Relaxed crystal structures

La3InO6 (Cmc21), relaxed in r2SCANh:
{"group": "Cmc2_1", "cell": {"a": 9.453, "b": 11.885, "c": 5.833}, "sites": [["La", "4a", 0, 0.1034, 0], ["La", "8b", 0.1958, 0.3934, 0.0431], ["In", "4a", 0, 0.3136, 0.568], ["O", "4a", 0, 0.2826, 0.2261], ["O", "4a", 0, 0.4677, 0.7326], ["O", "8b", 0.1594, 0.0135, 0.2732], ["O", "8b", 0.1592, 0.2365, 0.7566]]}

La24In7SbO48 (Cm), relaxed in r2SCANh:
{"group": "Cm", "cell": {"a": 11.742, "b": 18.908, "c": 11.884, "beta": 90.53}, "sites": [["La", "2a", 0, 0, 0], ["La", "2a", 0.2441, 0, 0.793], ["La", "2a", 0.4903, 0, 0.0001], ["La", "2a", 0.7441, 0, 0.7953], ["La", "4b", 0.2192, 0.0978, 0.5045], ["La", "4b", 0.2223, 0.4005, 0.5058], ["La", "4b", 0.2249, 0.1533, 0.0029], ["La", "4b", 0.2249, 0.3477, 0.0024], ["La", "4b", 0.241, 0.2507, 0.2944], ["La", "4b", 0.4632, 0.0986, 0.2937], ["La", "4b", 0.4724, 0.4031, 0.288], ["La", "4b", 0.4733, 0.1522, 0.7904], ["La", "4b", 0.4726, 0.3479, 0.7909], ["La", "4b", 0.4925, 0.2504, 0.5004], ["In", "2a", 0.2078, 0, 0.2115], ["In", "2a", 0.4587, 0, 0.5836], ["In", "2a", 0.9576, 0, 0.5845], ["In", "4b", 0.2103, 0.2496, 0.711], ["In", "4b", 0.461, 0.2514, 0.0847], ["Sb", "2a", 0.7016, 0, 0.2209], ["O", "2a", 0.1278, 0, 0.3668], ["O", "2a", 0.128, 0, 0.6155], ["O", "2a", 0.3711, 0, 0.4318], ["O", "2a", 0.3793, 0, 0.1806], ["O", "2a", 0.6074, 0, 0.3592], ["O", "2a", 0.6299, 0, 0.6122], ["O", "2a", 0.8717, 0, 0.432], ["O", "2a", 0.9314, 0, 0.1764], ["O", "4b", 0.1042, 0.3306, 0.3839], ["O", "4b", 0.1065, 0.1715, 0.3847], ["O", "4b", 0.1073, 0.4207, 0.8871], ["O", "4b", 0.1105, 0.0812, 0.8812], ["O", "4b", 0.1141, 0.1707, 0.6344], ["O", "4b", 0.1158, 0.3296, 0.6345], ["O", "4b", 0.1156, 0.4252, 0.1409], ["O", "4b", 0.1279, 0.0843, 0.1337], ["O", "4b", 0.1299, 0.2519, 0.865], ["O", "4b", 0.1313, 0.2525, 0.1135], ["O", "4b", 0.3538, 0.1706, 0.4124], ["O", "4b", 0.3547, 0.3295, 0.4116], ["O", "4b", 0.3577, 0.4201, 0.9106], ["O", "4b", 0.3591, 0.08, 0.9102], ["O", "4b", 0.3643, 0.3302, 0.1596], ["O", "4b", 0.3644, 0.4204, 0.6622], ["O", "4b", 0.3657, 0.0795, 0.6612], ["O", "4b", 0.3671, 0.1723, 0.1611], ["O", "4b", 0.3802, 0.2497, 0.68], ["O", "4b", 0.3796, 0.2519, 0.9293]]}

La24BiIn7O48 (Cm), relaxed in r2SCANh:
{"group": "Cm", "cell": {"a": 11.724, "b": 18.908, "c": 11.885, "beta": 90.37}, "sites": [["La", "2a", 0, 0, 0], ["La", "2a", 0.2461, 0, 0.7927], ["La", "2a", 0.4936, 0, 0.0008], ["La", "2a", 0.7457, 0, 0.7956], ["La", "4b", 0.2216, 0.0978, 0.5048], ["La", "4b", 0.2223, 0.401, 0.5069], ["La", "4b", 0.2253, 0.3471, 0.0021], ["La", "4b", 0.2258, 0.1526, 0.0033], ["La", "4b", 0.2436, 0.251, 0.2944], ["La", "4b", 0.467, 0.0984, 0.2938], ["La", "4b", 0.4741, 0.3479, 0.7909], ["La", "4b", 0.4745, 0.1516, 0.79], ["La", "4b", 0.476, 0.4022, 0.2882], ["La", "4b", 0.4941, 0.2506, 0.5007], ["Bi", "2a", 0.7123, 0, 0.2237], ["In", "2a", 0.2107, 0, 0.212], ["In", "2a", 0.4612, 0, 0.58], ["In", "2a", 0.9586, 0, 0.5825], ["In", "4b", 0.2117, 0.2494, 0.7114], ["In", "4b", 0.4619, 0.2507, 0.0846], ["O", "2a", 0.1252, 0, 0.3645], ["O", "2a", 0.1291, 0, 0.6143], ["O", "2a", 0.3667, 0, 0.432], ["O", "2a", 0.3815, 0, 0.1809], ["O", "2a", 0.6051, 0, 0.3739], ["O", "2a", 0.6309, 0, 0.6175], ["O", "2a", 0.8715, 0, 0.4297], ["O", "2a", 0.9149, 0, 0.1749], ["O", "4b", 0.1065, 0.3303, 0.3842], ["O", "4b", 0.1086, 0.1713, 0.3845], ["O", "4b", 0.109, 0.4204, 0.8863], ["O", "4b", 0.1115, 0.0808, 0.8816], ["O", "4b", 0.1159, 0.1705, 0.6346], ["O", "4b", 0.1161, 0.422, 0.1381], ["O", "4b", 0.117, 0.3291, 0.6347], ["O", "4b", 0.1252, 0.0822, 0.1335], ["O", "4b", 0.1307, 0.2513, 0.8653], ["O", "4b", 0.1323, 0.2511, 0.1141], ["O", "4b", 0.3563, 0.1709, 0.4123], ["O", "4b", 0.3572, 0.3304, 0.4111], ["O", "4b", 0.3592, 0.4198, 0.9107], ["O", "4b", 0.3602, 0.0796, 0.9102], ["O", "4b", 0.366, 0.3301, 0.16], ["O", "4b", 0.3663, 0.4204, 0.6613], ["O", "4b", 0.3674, 0.1718, 0.1614], ["O", "4b", 0.3679, 0.0793, 0.6601], ["O", "4b", 0.3802, 0.2509, 0.9295], ["O", "4b", 0.3817, 0.2497, 0.68]]}

La24In7BO48 (Cm), relaxed in r2SCANh:
{"group": "Cm", "cell": {"a": 11.571, "b": 18.857, "c": 11.876, "beta": 90.04}, "sites": [["La", "2a", 0, 0, 0], ["La", "2a", 0.2479, 0, 0.2115], ["La", "2a", 0.4977, 0, 0.0024], ["La", "2a", 0.7499, 0, 0.2068], ["La", "4b", 0.0155, 0.1437, 0.2245], ["La", "4b", 0.0175, 0.0987, 0.7095], ["La", "4b", 0.0203, 0.4024, 0.7087], ["La", "4b", 0.0215, 0.3465, 0.2106], ["La", "4b", 0.2474, 0.25, 0.7072], ["La", "4b", 0.2605, 0.0952, 0.4963], ["La", "4b", 0.2688, 0.153, 0.0002], ["La", "4b", 0.2707, 0.3473, 0.9982], ["La", "4b", 0.2812, 0.4052, 0.4982], ["La", "4b", 0.4973, 0.2466, 0.5013], ["In", "2a", 0.2831, 0, 0.7942], ["In", "2a", 0.535, 0, 0.4176], ["In", "2a", 0.7806, 0, 0.795], ["In", "4b", 0.0323, 0.2506, 0.9191], ["In", "4b", 0.2806, 0.2483, 0.2889], ["B", "2a", 0.0528, 0, 0.4103], ["O", "2a", 0.1007, 0, 0.5298], ["O", "2a", 0.1092, 0, 0.8132], ["O", "2a", 0.3519, 0, 0.634], ["O", "2a", 0.3632, 0, 0.3868], ["O", "2a", 0.6087, 0, 0.8235], ["O", "2a", 0.614, 0, 0.5735], ["O", "2a", 0.8629, 0, 0.6419], ["O", "2a", 0.9249, 0, 0.3985], ["O", "4b", 0.1088, 0.2455, 0.3219], ["O", "4b", 0.1096, 0.0643, 0.3509], ["O", "4b", 0.1187, 0.2536, 0.0711], ["O", "4b", 0.1246, 0.1694, 0.8424], ["O", "4b", 0.1266, 0.3297, 0.8387], ["O", "4b", 0.1323, 0.172, 0.5914], ["O", "4b", 0.1351, 0.0795, 0.0954], ["O", "4b", 0.1348, 0.421, 0.3421], ["O", "4b", 0.1364, 0.4212, 0.0928], ["O", "4b", 0.1378, 0.3322, 0.5881], ["O", "4b", 0.3605, 0.2496, 0.8868], ["O", "4b", 0.3665, 0.2506, 0.1368], ["O", "4b", 0.3725, 0.3276, 0.3698], ["O", "4b", 0.3728, 0.1673, 0.3652], ["O", "4b", 0.3764, 0.0802, 0.8696], ["O", "4b", 0.3779, 0.4201, 0.8687], ["O", "4b", 0.3835, 0.1687, 0.617], ["O", "4b", 0.3848, 0.3283, 0.6177], ["O", "4b", 0.3846, 0.4215, 0.1172], ["O", "4b", 0.3856, 0.0806, 0.1196]]}

La24In7BO48 (Cm), no spin, relaxed in r2SCANh:
{"group": "Cm", "cell": {"a": 11.685, "b": 18.887, "c": 11.869, "beta": 89.75}, "sites": [["La", "2a", -0.0015, 0, -0.0009], ["La", "2a", 0.253, 0, 0.2041], ["La", "2a", 0.5, 0, 0], ["La", "2a", 0.7463, 0, 0.2101], ["La", "4b", 0.0153, 0.1463, 0.2167], ["La", "4b", 0.0166, 0.0999, 0.7085], ["La", "4b", 0.0223, 0.402, 0.7094], ["La", "4b", 0.0196, 0.3457, 0.208], ["La", "4b", 0.248, 0.2505, 0.7062], ["La", "4b", 0.2727, 0.0984, 0.4987], ["La", "4b", 0.2687, 0.153, -0.003], ["La", "4b", 0.27, 0.3478, 0.997], ["La", "4b", 0.2745, 0.4049, 0.4928], ["La", "4b", 0.4995, 0.2487, 0.5002], ["In", "2a", 0.2831, 0, 0.7924], ["In", "2a", 0.5325, 0, 0.4162], ["In", "2a", 0.7832, 0, 0.7912], ["In", "4b", 0.0319, 0.2501, 0.9181], ["In", "4b", 0.2806, 0.2499, 0.2881], ["B", "2a", 0.1025, 0, 0.4098], ["O", "2a", 0.1148, 0, 0.5256], ["O", "2a", 0.11, 0, 0.809], ["O", "2a", 0.3557, 0, 0.6333], ["O", "2a", 0.3605, 0, 0.3856], ["O", "2a", 0.6125, 0, 0.8217], ["O", "2a", 0.6104, 0, 0.5728], ["O", "2a", 0.868, 0, 0.6391], ["O", "2a", 0.832, 0, 0.3845], ["O", "4b", 0.1102, 0.2445, 0.32], ["O", "4b", 0.1148, 0.0632, 0.3505], ["O", "4b", 0.1161, 0.2497, 0.0708], ["O", "4b", 0.1249, 0.1696, 0.8407], ["O", "4b", 0.127, 0.3293, 0.8396], ["O", "4b", 0.1357, 0.1705, 0.5895], ["O", "4b", 0.1355, 0.0792, 0.0934], ["O", "4b", 0.1193, 0.4172, 0.3397], ["O", "4b", 0.1335, 0.419, 0.0888], ["O", "4b", 0.1351, 0.3297, 0.5902], ["O", "4b", 0.3616, 0.2496, 0.8856], ["O", "4b", 0.3653, 0.2523, 0.1349], ["O", "4b", 0.3755, 0.3282, 0.366], ["O", "4b", 0.373, 0.1696, 0.3647], ["O", "4b", 0.3766, 0.0798, 0.8674], ["O", "4b", 0.3779, 0.4202, 0.8674], ["O", "4b", 0.386, 0.1696, 0.6172], ["O", "4b", 0.3863, 0.3279, 0.617], ["O", "4b", 0.3854, 0.4209, 0.1154], ["O", "4b", 0.3846, 0.0806, 0.1162]]}

La24In7SbO48 (Cm), relaxed in HSEsol:
{"group": "Cm", "cell": {"a": 11.634, "b": 18.737, "c": 11.78, "beta": 90.55}, "sites": [["La", "2a", 0, 0, 0], ["La", "2a", 0.2444, 0, 0.7932], ["La", "2a", 0.4909, 0, 0.0007], ["La", "2a", 0.7441, 0, 0.7955], ["La", "4b", 0.2189, 0.0976, 0.5045], ["La", "4b", 0.2219, 0.4007, 0.506], ["La", "4b", 0.2246, 0.1534, 0.0029], ["La", "4b", 0.2249, 0.3477, 0.0028], ["La", "4b", 0.2411, 0.2507, 0.2946], ["La", "4b", 0.4632, 0.0984, 0.2941], ["La", "4b", 0.4724, 0.3477, 0.7913], ["La", "4b", 0.472, 0.4032, 0.2882], ["La", "4b", 0.4731, 0.1523, 0.7909], ["La", "4b", 0.4926, 0.2504, 0.5006], ["In", "2a", 0.2072, 0, 0.2114], ["In", "2a", 0.4583, 0, 0.5837], ["In", "2a", 0.9571, 0, 0.5847], ["In", "4b", 0.21, 0.2495, 0.7112], ["In", "4b", 0.4607, 0.2512, 0.0851], ["Sb", "2a", 0.7025, 0, 0.2229], ["O", "2a", 0.1268, 0, 0.3671], ["O", "2a", 0.1279, 0, 0.6154], ["O", "2a", 0.37, 0, 0.4314], ["O", "2a", 0.3792, 0, 0.181], ["O", "2a", 0.606, 0, 0.3613], ["O", "2a", 0.6298, 0, 0.6126], ["O", "2a", 0.8709, 0, 0.4315], ["O", "2a", 0.928, 0, 0.1758], ["O", "4b", 0.1041, 0.3305, 0.3845], ["O", "4b", 0.1064, 0.1714, 0.385], ["O", "4b", 0.1073, 0.4208, 0.8877], ["O", "4b", 0.1107, 0.0812, 0.8815], ["O", "4b", 0.1134, 0.1705, 0.6344], ["O", "4b", 0.1151, 0.3297, 0.6348], ["O", "4b", 0.1161, 0.4252, 0.1415], ["O", "4b", 0.126, 0.0843, 0.1336], ["O", "4b", 0.1298, 0.2519, 0.8659], ["O", "4b", 0.1314, 0.2525, 0.1136], ["O", "4b", 0.3538, 0.1707, 0.4124], ["O", "4b", 0.3548, 0.3296, 0.4115], ["O", "4b", 0.3578, 0.4201, 0.9103], ["O", "4b", 0.3592, 0.0799, 0.9104], ["O", "4b", 0.3636, 0.33, 0.1602], ["O", "4b", 0.3636, 0.4202, 0.6624], ["O", "4b", 0.365, 0.0797, 0.6615], ["O", "4b", 0.3662, 0.172, 0.1613], ["O", "4b", 0.3794, 0.2518, 0.929], ["O", "4b", 0.3802, 0.2496, 0.6804]]}

La24BiIn7O48 (Cm), relaxed in HSEsol:
{"group": "Cm", "cell": {"a": 11.619, "b": 18.737, "c": 11.78, "beta": 90.37}, "sites": [["La", "2a", 0, 0, 0], ["La", "2a", 0.2462, 0, 0.7929], ["La", "2a", 0.4937, 0, 0.0014], ["La", "2a", 0.7456, 0, 0.7958], ["La", "4b", 0.2212, 0.0977, 0.5049], ["La", "4b", 0.2218, 0.4012, 0.5071], ["La", "4b", 0.2254, 0.1528, 0.0033], ["La", "4b", 0.2251, 0.347, 0.0025], ["La", "4b", 0.2435, 0.251, 0.2947], ["La", "4b", 0.4667, 0.0982, 0.2943], ["La", "4b", 0.4742, 0.1517, 0.7905], ["La", "4b", 0.4737, 0.3477, 0.7913], ["La", "4b", 0.4755, 0.4023, 0.2888], ["La", "4b", 0.494, 0.2506, 0.501], ["Bi", "2a", 0.7125, 0, 0.2248], ["In", "2a", 0.21, 0, 0.212], ["In", "2a", 0.4609, 0, 0.5801], ["In", "2a", 0.9581, 0, 0.5829], ["In", "4b", 0.2113, 0.2494, 0.7116], ["In", "4b", 0.4614, 0.2506, 0.085], ["O", "2a", 0.1246, 0, 0.3652], ["O", "2a", 0.129, 0, 0.6144], ["O", "2a", 0.3661, 0, 0.4315], ["O", "2a", 0.3814, 0, 0.1812], ["O", "2a", 0.6042, 0, 0.3759], ["O", "2a", 0.631, 0, 0.618], ["O", "2a", 0.8711, 0, 0.4292], ["O", "2a", 0.9134, 0, 0.175], ["O", "4b", 0.1063, 0.3303, 0.3848], ["O", "4b", 0.1084, 0.1713, 0.3849], ["O", "4b", 0.1089, 0.4205, 0.887], ["O", "4b", 0.1114, 0.0808, 0.882], ["O", "4b", 0.115, 0.1704, 0.6347], ["O", "4b", 0.1161, 0.3292, 0.6348], ["O", "4b", 0.1159, 0.422, 0.1386], ["O", "4b", 0.1239, 0.0823, 0.1335], ["O", "4b", 0.1307, 0.2512, 0.8663], ["O", "4b", 0.1323, 0.251, 0.1142], ["O", "4b", 0.3562, 0.171, 0.4124], ["O", "4b", 0.3571, 0.3305, 0.4111], ["O", "4b", 0.3593, 0.4198, 0.9107], ["O", "4b", 0.3601, 0.0796, 0.9103], ["O", "4b", 0.3652, 0.3301, 0.1606], ["O", "4b", 0.3665, 0.1716, 0.1619], ["O", "4b", 0.3655, 0.4203, 0.6618], ["O", "4b", 0.3672, 0.0794, 0.6604], ["O", "4b", 0.3801, 0.2509, 0.9292], ["O", "4b", 0.3817, 0.2497, 0.6805]]}

La24In7SbO48 (P1), no spin, relaxed in r2SCANh:
{"group": "P1", "cell": {"a": 11.686, "b": 11.069, "c": 11.881, "alpha": 90.33, "beta": 90.4, "gamma": 58.63}, "sites": [["La", "1a", 0, 0, 0], ["La", "1a", 0.2486, -0.0009, 0.7939], ["La", "1a", 0.4935, 0.005, 0.0026], ["La", "1a", 0.7475, -0.0013, 0.7947], ["La", "1a", 0.1236, 0.1944, 0.5049], ["La", "1a", 0.3234, 0.8034, 0.504], ["La", "1a", 0.825, 0.8016, 0.5055], ["La", "1a", 0.6258, 0.1966, 0.5042], ["La", "1a", 0.0703, 0.3096, 0.0013], ["La", "1a", 0.3785, 0.6977, 0.0051], ["La", "1a", 0.8797, 0.7101, 0.0163], ["La", "1a", 0.5736, 0.3084, -0.001], ["La", "1a", 0.9957, 0.4985, 0.2956], ["La", "1a", 0.4969, 0.4985, 0.294], ["La", "1a", 0.3676, 0.1959, 0.295], ["La", "1a", 0.5724, 0.8058, 0.2941], ["La", "1a", 0.0735, 0.8033, 0.2892], ["La", "1a", 0.8746, 0.1922, 0.289], ["La", "1a", 0.3239, 0.3038, 0.7899], ["La", "1a", 0.6303, 0.6958, 0.7937], ["La", "1a", 0.1288, 0.6942, 0.7913], ["La", "1a", 0.8246, 0.3037, 0.7895], ["La", "1a", 0.2464, 0.5004, 0.501], ["La", "1a", 0.7466, 0.4989, 0.501], ["In", "1a", 0.2097, 0.0033, 0.2112], ["In", "1a", 0.4627, -0.0008, 0.5829], ["In", "1a", 0.9631, -0.0027, 0.5842], ["In", "1a", 0.9634, 0.4999, 0.7126], ["In", "1a", 0.4636, 0.5011, 0.7108], ["In", "1a", 0.2187, 0.4929, 0.0852], ["In", "1a", 0.7151, 0.5001, 0.0829], ["Sb", "1a", 0.6971, 0.0406, 0.2286], ["O", "1a", 0.1259, 0.0017, 0.3639], ["O", "1a", 0.1336, -0.002, 0.6152], ["O", "1a", 0.3729, -0.0006, 0.4317], ["O", "1a", 0.3836, -0.0021, 0.181], ["O", "1a", 0.6139, -0.0026, 0.3667], ["O", "1a", 0.6336, -0.0006, 0.6154], ["O", "1a", 0.8805, -0.0057, 0.4304], ["O", "1a", 0.9016, 0.9784, 0.1673], ["O", "1a", 0.7806, 0.6576, 0.3848], ["O", "1a", 0.4374, 0.3393, 0.3835], ["O", "1a", 0.9374, 0.3381, 0.3828], ["O", "1a", 0.283, 0.6566, 0.3838], ["O", "1a", 0.6909, 0.8415, 0.8949], ["O", "1a", 0.5311, 0.1593, 0.8838], ["O", "1a", 0.0323, 0.1611, 0.881], ["O", "1a", 0.1932, 0.839, 0.8833], ["O", "1a", 0.9468, 0.3416, 0.6327], ["O", "1a", 0.2892, 0.6585, 0.6344], ["O", "1a", 0.7899, 0.6602, 0.637], ["O", "1a", 0.449, 0.3407, 0.6333], ["O", "1a", 0.7084, 0.8753, 0.1527], ["O", "1a", 0.5297, 0.1625, 0.1347], ["O", "1a", 0.0373, 0.1633, 0.1334], ["O", "1a", 0.2034, 0.8391, 0.1335], ["O", "1a", 0.8812, 0.4967, 0.8648], ["O", "1a", 0.3839, 0.4973, 0.8647], ["O", "1a", 0.8802, 0.5113, 0.1141], ["O", "1a", 0.3871, 0.4985, 0.1136], ["O", "1a", 0.1862, 0.3402, 0.4132], ["O", "1a", 0.5301, 0.6603, 0.411], ["O", "1a", 0.0305, 0.6577, 0.4126], ["O", "1a", 0.6882, 0.3412, 0.4115], ["O", "1a", 0.9427, 0.8398, 0.9087], ["O", "1a", 0.7806, 0.1599, 0.9095], ["O", "1a", 0.2812, 0.1611, 0.9123], ["O", "1a", 0.4415, 0.8415, 0.9113], ["O", "1a", 0.0479, 0.6496, 0.1645], ["O", "1a", 0.6996, 0.3407, 0.1583], ["O", "1a", 0.9485, 0.8386, 0.6622], ["O", "1a", 0.7896, 0.1572, 0.6596], ["O", "1a", 0.2899, 0.1576, 0.661], ["O", "1a", 0.4505, 0.8393, 0.6619], ["O", "1a", 0.1966, 0.338, 0.1616], ["O", "1a", 0.5438, 0.6605, 0.1597], ["O", "1a", 0.1346, 0.4982, 0.6804], ["O", "1a", 0.6344, 0.5005, 0.6804], ["O", "1a", 0.1319, 0.5007, 0.9309], ["O", "1a", 0.6314, 0.4993, 0.929]]}

La24In7AlO48 (Cm), relaxed in r2SCANh:
{"group": "Cm", "cell": {"a": 11.617, "b": 18.881, "c": 11.877, "beta": 90.11}, "sites": [["La", "2a", 0, 0, 0], ["La", "2a", 0.2469, 0, 0.7903], ["La", "2a", 0.4955, 0, 0.9992], ["La", "2a", 0.7467, 0, 0.7927], ["La", "4b", 0.0128, 0.4032, 0.2875], ["La", "4b", 0.0176, 0.1522, 0.7882], ["La", "4b", 0.0175, 0.3474, 0.789], ["La", "4b", 0.023, 0.0963, 0.2881], ["La", "4b", 0.2454, 0.2516, 0.2913], ["La", "4b", 0.2662, 0.0977, 0.4992], ["La", "4b", 0.2658, 0.1496, 0.0055], ["La", "4b", 0.2677, 0.4023, 0.5002], ["La", "4b", 0.2688, 0.3477, 0.0016], ["La", "4b", 0.4954, 0.25, 0.4978], ["In", "2a", 0.0287, 0, 0.5839], ["In", "2a", 0.5306, 0, 0.5834], ["In", "2a", 0.7806, 0, 0.2081], ["In", "4b", 0.0292, 0.2509, 0.0802], ["In", "4b", 0.28, 0.2497, 0.7084], ["Al", "2a", 0.2902, 0, 0.2014], ["O", "2a", 0.1091, 0, 0.4301], ["O", "2a", 0.1381, 0, 0.1815], ["O", "2a", 0.3496, 0, 0.3411], ["O", "2a", 0.3579, 0, 0.6073], ["O", "2a", 0.6044, 0, 0.4253], ["O", "2a", 0.6091, 0, 0.1769], ["O", "2a", 0.8573, 0, 0.6136], ["O", "2a", 0.8604, 0, 0.3635], ["O", "4b", 0.1085, 0.25, 0.6772], ["O", "4b", 0.1132, 0.2496, 0.927], ["O", "4b", 0.1221, 0.3315, 0.1568], ["O", "4b", 0.1225, 0.1715, 0.1587], ["O", "4b", 0.1249, 0.0799, 0.6586], ["O", "4b", 0.1246, 0.4201, 0.6592], ["O", "4b", 0.1316, 0.3307, 0.4075], ["O", "4b", 0.133, 0.0792, 0.9075], ["O", "4b", 0.1326, 0.1711, 0.408], ["O", "4b", 0.1331, 0.42, 0.9092], ["O", "4b", 0.3579, 0.2482, 0.1124], ["O", "4b", 0.3633, 0.0725, 0.1354], ["O", "4b", 0.3637, 0.251, 0.8623], ["O", "4b", 0.3736, 0.1697, 0.6313], ["O", "4b", 0.3739, 0.3295, 0.6305], ["O", "4b", 0.3785, 0.4209, 0.1324], ["O", "4b", 0.3813, 0.1711, 0.3811], ["O", "4b", 0.3831, 0.0797, 0.8827], ["O", "4b", 0.3838, 0.331, 0.3801], ["O", "4b", 0.3841, 0.4208, 0.8833]]}

La24In7GaO48 (Cm), relaxed in r2SCANh:
{"group": "Cm", "cell": {"a": 11.629, "b": 18.887, "c": 11.88, "beta": 90.07}, "sites": [["La", "2a", 0, 0, 0], ["La", "2a", 0.2476, 0, 0.791], ["La", "2a", 0.4965, 0, 0.9994], ["La", "2a", 0.7474, 0, 0.7929], ["La", "4b", 0.0151, 0.403, 0.2883], ["La", "4b", 0.0184, 0.1522, 0.7887], ["La", "4b", 0.0184, 0.3475, 0.7893], ["La", "4b", 0.0229, 0.0967, 0.2888], ["La", "4b", 0.2466, 0.2512, 0.2918], ["La", "4b", 0.2674, 0.0977, 0.5001], ["La", "4b", 0.2669, 0.1504, 0.0048], ["La", "4b", 0.2694, 0.3478, 0.0021], ["La", "4b", 0.2686, 0.4022, 0.501], ["La", "4b", 0.4965, 0.25, 0.4984], ["In", "2a", 0.0298, 0, 0.5838], ["In", "2a", 0.5314, 0, 0.5836], ["In", "2a", 0.7815, 0, 0.2086], ["In", "4b", 0.0303, 0.2507, 0.0811], ["In", "4b", 0.2809, 0.2497, 0.7089], ["Ga", "2a", 0.2887, 0, 0.2038], ["O", "2a", 0.1104, 0, 0.4298], ["O", "2a", 0.1315, 0, 0.1801], ["O", "2a", 0.3536, 0, 0.3486], ["O", "2a", 0.3591, 0, 0.6089], ["O", "2a", 0.6071, 0, 0.4263], ["O", "2a", 0.6102, 0, 0.1775], ["O", "2a", 0.8586, 0, 0.6138], ["O", "2a", 0.8617, 0, 0.3638], ["O", "4b", 0.1095, 0.25, 0.6778], ["O", "4b", 0.1138, 0.2497, 0.9276], ["O", "4b", 0.1239, 0.1713, 0.1591], ["O", "4b", 0.1237, 0.3311, 0.1578], ["O", "4b", 0.1256, 0.0798, 0.659], ["O", "4b", 0.1255, 0.4202, 0.6595], ["O", "4b", 0.1329, 0.3304, 0.4082], ["O", "4b", 0.1338, 0.0793, 0.9081], ["O", "4b", 0.1336, 0.171, 0.4086], ["O", "4b", 0.1339, 0.4201, 0.9095], ["O", "4b", 0.359, 0.2487, 0.1128], ["O", "4b", 0.3641, 0.2507, 0.8628], ["O", "4b", 0.368, 0.075, 0.1347], ["O", "4b", 0.3747, 0.1698, 0.6318], ["O", "4b", 0.3749, 0.3295, 0.6311], ["O", "4b", 0.3787, 0.4208, 0.1326], ["O", "4b", 0.3827, 0.1709, 0.3817], ["O", "4b", 0.3838, 0.0797, 0.8828], ["O", "4b", 0.3846, 0.3307, 0.3808], ["O", "4b", 0.3847, 0.4207, 0.8833]]}

La24YIn7O48 (Cm), relaxed in r2SCANh:
{"group": "Cm", "cell": {"a": 11.697, "b": 18.908, "c": 11.873, "beta": 90.14}, "sites": [["La", "2a", 0, 0, 0], ["La", "2a", 0.2483, 0, 0.7926], ["La", "2a", 0.4987, 0, 0.0008], ["La", "2a", 0.7484, 0, 0.7937], ["La", "4b", 0.2248, 0.4015, 0.5049], ["La", "4b", 0.2264, 0.0979, 0.5038], ["La", "4b", 0.2257, 0.3473, 0.002], ["La", "4b", 0.2277, 0.1524, 0.0024], ["La", "4b", 0.2481, 0.2507, 0.2932], ["La", "4b", 0.4744, 0.0982, 0.2906], ["La", "4b", 0.4764, 0.1518, 0.7895], ["La", "4b", 0.4765, 0.3482, 0.7897], ["La", "4b", 0.4806, 0.4015, 0.2879], ["La", "4b", 0.4975, 0.2504, 0.4998], ["Y", "2a", 0.7198, 0, 0.2167], ["In", "2a", 0.2148, 0, 0.2107], ["In", "2a", 0.4644, 0, 0.5803], ["In", "2a", 0.9617, 0, 0.5784], ["In", "4b", 0.2141, 0.2497, 0.7106], ["In", "4b", 0.464, 0.2506, 0.0827], ["O", "2a", 0.1291, 0, 0.3634], ["O", "2a", 0.132, 0, 0.6123], ["O", "2a", 0.3748, 0, 0.4297], ["O", "2a", 0.3852, 0, 0.1794], ["O", "2a", 0.6207, 0, 0.3683], ["O", "2a", 0.6342, 0, 0.6164], ["O", "2a", 0.8741, 0, 0.424], ["O", "2a", 0.9005, 0, 0.1778], ["O", "4b", 0.1108, 0.3298, 0.3831], ["O", "4b", 0.1125, 0.0802, 0.882], ["O", "4b", 0.1116, 0.4203, 0.8833], ["O", "4b", 0.1126, 0.171, 0.3836], ["O", "4b", 0.1194, 0.1703, 0.6336], ["O", "4b", 0.1193, 0.3291, 0.6335], ["O", "4b", 0.1215, 0.4212, 0.1345], ["O", "4b", 0.1243, 0.0806, 0.1326], ["O", "4b", 0.1319, 0.2504, 0.8645], ["O", "4b", 0.1345, 0.2499, 0.1141], ["O", "4b", 0.3611, 0.1708, 0.4106], ["O", "4b", 0.3613, 0.3307, 0.4095], ["O", "4b", 0.3614, 0.4201, 0.91], ["O", "4b", 0.362, 0.0796, 0.9096], ["O", "4b", 0.3692, 0.3305, 0.1591], ["O", "4b", 0.3702, 0.0793, 0.6593], ["O", "4b", 0.3698, 0.1715, 0.1601], ["O", "4b", 0.3698, 0.4206, 0.6585], ["O", "4b", 0.382, 0.2502, 0.9282], ["O", "4b", 0.3844, 0.2501, 0.6788]]}
